Relaxed structures: RbBe4As2P

In RbBe4As2P, every Rb atom was replaced by Na, K or Cs. Each began in the structure of RbBe4As2P, and the atoms and the lattice relaxed within its symmetry.

RbBe4As2P (started in C2/m), relaxed in PBEsol (Quantum ESPRESSO):
{"group": "R-3m", "cell": {"a": 3.734, "c": 33.456}, "sites": [["As", "6c", 0, 0, 0.2572], ["Be", "6c", 0, 0, 0.1928], ["Be", "6c", 0, 0, 0.4286], ["P", "3b", 0, 0, 0.5], ["Rb", "3a", 0, 0, 0]]}

RbBe4As2P (started in C2/m), relaxed in TM (VASP):
{"group": "R-3m", "cell": {"a": 3.722, "c": 33.584}, "sites": [["As", "6c", 0, 0, 0.2568], ["Be", "6c", 0, 0, 0.1927], ["Be", "6c", 0, 0, 0.4295], ["P", "3b", 0, 0, 0.5], ["Rb", "3a", 0, 0, 0]]}

NaBe4As2P (started in C2/m), relaxed in PBEsol (Quantum ESPRESSO) (doubtful: it relaxed to a cell whose proportions differ from the given one's by over 8%):
{"group": "R-3m", "cell": {"a": 3.699, "c": 30.569}, "sites": [["As", "6c", 0, 0, 0.2661], ["Be", "6c", 0, 0, 0.1954], ["Be", "6c", 0, 0, 0.422], ["Na", "3a", 0, 0, 0], ["P", "3b", 0, 0, 0.5]]}

NaBe4As2P (C2/m), relaxed in r2SCAN (VASP):
{"group": "C2/m", "cell": {"a": 6.456, "b": 3.728, "c": 10.441, "beta": 101.89}, "sites": [["As", "4i", 0.2335, 0.5, 0.2007], ["Be", "4i", 0.0805, 0.5, 0.7415], ["Be", "4i", 0.196, 0, 0.5876], ["Na", "2a", 0, 0, 0], ["P", "2d", 0, 0.5, 0.5]]}

KBe4As2P (started in C2/m), relaxed in PBEsol (Quantum ESPRESSO) (doubtful: it relaxed to a cell whose proportions differ from the given one's by over 8%):
{"group": "R-3m", "cell": {"a": 3.724, "c": 32.546}, "sites": [["As", "6c", 0, 0, 0.2598], ["Be", "6c", 0, 0, 0.1936], ["Be", "6c", 0, 0, 0.4266], ["K", "3a", 0, 0, 0], ["P", "3b", 0, 0, 0.5]]}

KBe4As2P (started in C2/m), relaxed in TM (VASP):
{"group": "R-3m", "cell": {"a": 3.712, "c": 32.59}, "sites": [["As", "6c", 0, 0, 0.2596], ["Be", "6c", 0, 0, 0.1935], ["Be", "6c", 0, 0, 0.4275], ["K", "3a", 0, 0, 0], ["P", "3b", 0, 0, 0.5]]}

CsBe4As2P (started in C2/m), relaxed in PBEsol (Quantum ESPRESSO) (doubtful: it relaxed to a cell whose proportions differ from the given one's by over 8%):
{"group": "R-3m", "cell": {"a": 3.745, "c": 34.428}, "sites": [["As", "6c", 0, 0, 0.2547], ["Be", "6c", 0, 0, 0.192], ["Be", "6c", 0, 0, 0.4305], ["Cs", "3a", 0, 0, 0], ["P", "3b", 0, 0, 0.5]]}

CsBe4As2P (C2/m), relaxed in r2SCAN (VASP):
{"group": "C2/m", "cell": {"a": 6.546, "b": 3.78, "c": 11.872, "beta": 100.61}, "sites": [["As", "4i", 0.2462, 0.5, 0.239], ["Be", "4i", 0.0704, 0.5, 0.7111], ["Be", "4i", 0.1919, 0, 0.576], ["Cs", "2a", 0, 0, 0], ["P", "2d", 0, 0.5, 0.5]]}

CsBe4As2P (started in C2/m), relaxed in TM (VASP):
{"group": "R-3m", "cell": {"a": 3.736, "c": 34.647}, "sites": [["As", "6c", 0, 0, 0.2539], ["Be", "6c", 0, 0, 0.1918], ["Be", "6c", 0, 0, 0.4315], ["Cs", "3a", 0, 0, 0], ["P", "3b", 0, 0, 0.5]]}

KBe4As2P (R-3m), held on the lattice of RbBe4As2P, relaxed in HSE06 (VASP):
{"group": "R-3m", "cell": {"a": 3.751, "c": 33.823}, "sites": [["As", "6c", 0, 0, 0.2578], ["Be", "6c", 0, 0, 0.1935], ["Be", "6c", 0, 0, 0.4263], ["K", "3a", 0, 0, 0], ["P", "3b", 0, 0, 0.5]]}

KBe4As2P (started in R-3m), held on the lattice of RbBe4As2P, relaxed in PBEsol (Quantum ESPRESSO):
{"group": "C2/m", "cell": {"a": 6.466, "b": 3.736, "c": 11.355, "beta": 100.99}, "sites": [["As", "4i", 0.2413, 0.5, 0.2244], ["Be", "4i", 0.0729, 0.5, 0.7183], ["Be", "4i", 0.1936, 0, 0.5808], ["K", "2a", 0, 0, 0], ["P", "2d", 0, 0.5, 0.5]]}

KBe4As2P (started in R-3m), held on the lattice of RbBe4As2P, relaxed in r2SCAN (VASP):
{"group": "C2/m", "cell": {"a": 6.52, "b": 3.765, "c": 11.5, "beta": 100.9}, "sites": [["As", "4i", 0.242, 0.5, 0.2259], ["Be", "4i", 0.0744, 0.5, 0.7232], ["Be", "4i", 0.1936, 0, 0.5809], ["K", "2a", 0, 0, 0], ["P", "2d", 0, 0.5, 0.5]]}

KBe4As2P (R-3m), held on the lattice of RbBe4As2P, relaxed in TM (VASP):
{"group": "R-3m", "cell": {"a": 3.722, "c": 33.565}, "sites": [["As", "6c", 0, 0, 0.2582], ["Be", "6c", 0, 0, 0.1936], ["Be", "6c", 0, 0, 0.4283], ["K", "3a", 0, 0, 0], ["P", "3b", 0, 0, 0.5]]}
